Relaxed structures: Fm-3m Pt(111) on P42/mnm MoO2(100)

4 cells of Pt(111) on 2 of MoO2(100), with [1-10] along [001]; the film is strained by +1.9% and −2.8% in the plane and +0.7% along its normal. The learned potential PET-MAD placed the film on the substrate, for up to three pairs of terminations. DFT then relaxed up to 6 Å on each side of the interface, with the rest of the substrate held and the rest of the film rigid, and the same atoms of each slab alone.

The interface (Mo10O20Pt24), relaxed in r2SCAN+rVV10:
54
Lattice="-5.4114 0 0 -2.7057 -4.912 0 0 0 38.4" pbc="T T F"
O -6.77 -4.74 6.657
O -4.064 -4.74 6.657
Mo -5.415 -4.893 7.998
Mo -2.71 -4.893 7.998
O -4.06 -1.136 8.87
O -1.354 -1.136 8.87
O -5.411 -3.515 9.241
O -2.705 -3.515 9.241
Mo -6.765 -2.469 10.414
Mo -4.059 -2.469 10.414
O -5.412 -1.381 11.418
O -2.707 -1.381 11.418
O -6.764 -3.844 11.739
O -4.058 -3.844 11.739
Mo -2.706 0 12.83
Mo 0 0 12.83
O -4.03 -1.124 13.809
O -1.376 -1.107 13.806
O -2.696 -3.602 14.219
O -5.41 -3.506 14.272
Mo -3.939 -2.475 15.306
Mo -1.484 -2.416 15.269
O -5.388 -1.36 16.136
O -2.726 -1.186 16.19
O -4.027 -3.817 16.781
O -6.794 -3.67 16.767
Mo -5.29 -0.044 17.709
Mo -5.554 -4.877 17.756
O -4.043 -1.42 18.378
O -1.358 -1.224 18.353
Pt -5.402 -4.109 20.196
Pt -2.675 -4.12 20.172
Pt -1.348 -1.663 20.33
Pt -4.052 -1.709 20.372
Pt -6.736 -3.184 22.576
Pt -4.028 -3.205 22.599
Pt -5.377 -0.736 22.628
Pt -2.673 -0.737 22.63
Pt -6.709 -4.801 24.879
Pt -4.003 -4.806 24.884
Pt -5.357 -2.353 24.899
Pt -2.65 -2.353 24.899
Pt -5.331 -3.981 27.152
Pt -2.625 -3.981 27.152
Pt -3.978 -1.526 27.152
Pt -1.272 -1.526 27.152
Pt -6.681 -3.154 29.414
Pt -3.975 -3.154 29.414
Pt -5.328 -0.698 29.414
Pt -2.623 -0.698 29.414
Pt -6.679 -4.788 31.718
Pt -3.973 -4.788 31.718
Pt -5.326 -2.332 31.718
Pt -2.62 -2.332 31.718

The strained slab of Fm-3m Pt(111) alone (Pt24), relaxed in r2SCAN+rVV10:
24
Lattice="-5.4114 0 0 -2.7057 -4.912 0 0 0 25.6" pbc="T T F"
Pt -5.454 -4.056 7.124
Pt -2.749 -4.056 7.124
Pt -4.101 -1.6 7.124
Pt -1.396 -1.6 7.124
Pt -6.792 -3.2 9.422
Pt -4.087 -3.2 9.422
Pt -5.439 -0.744 9.422
Pt -2.734 -0.744 9.422
Pt -6.742 -4.796 11.681
Pt -4.036 -4.796 11.681
Pt -5.389 -2.341 11.681
Pt -2.683 -2.341 11.681
Pt -5.363 -3.967 13.931
Pt -2.657 -3.967 13.931
Pt -4.01 -1.511 13.931
Pt -1.304 -1.511 13.931
Pt -6.713 -3.14 16.194
Pt -4.007 -3.14 16.194
Pt -5.36 -0.684 16.194
Pt -2.654 -0.684 16.194
Pt -6.711 -4.774 18.497
Pt -4.005 -4.774 18.497
Pt -5.358 -2.318 18.497
Pt -2.652 -2.318 18.497
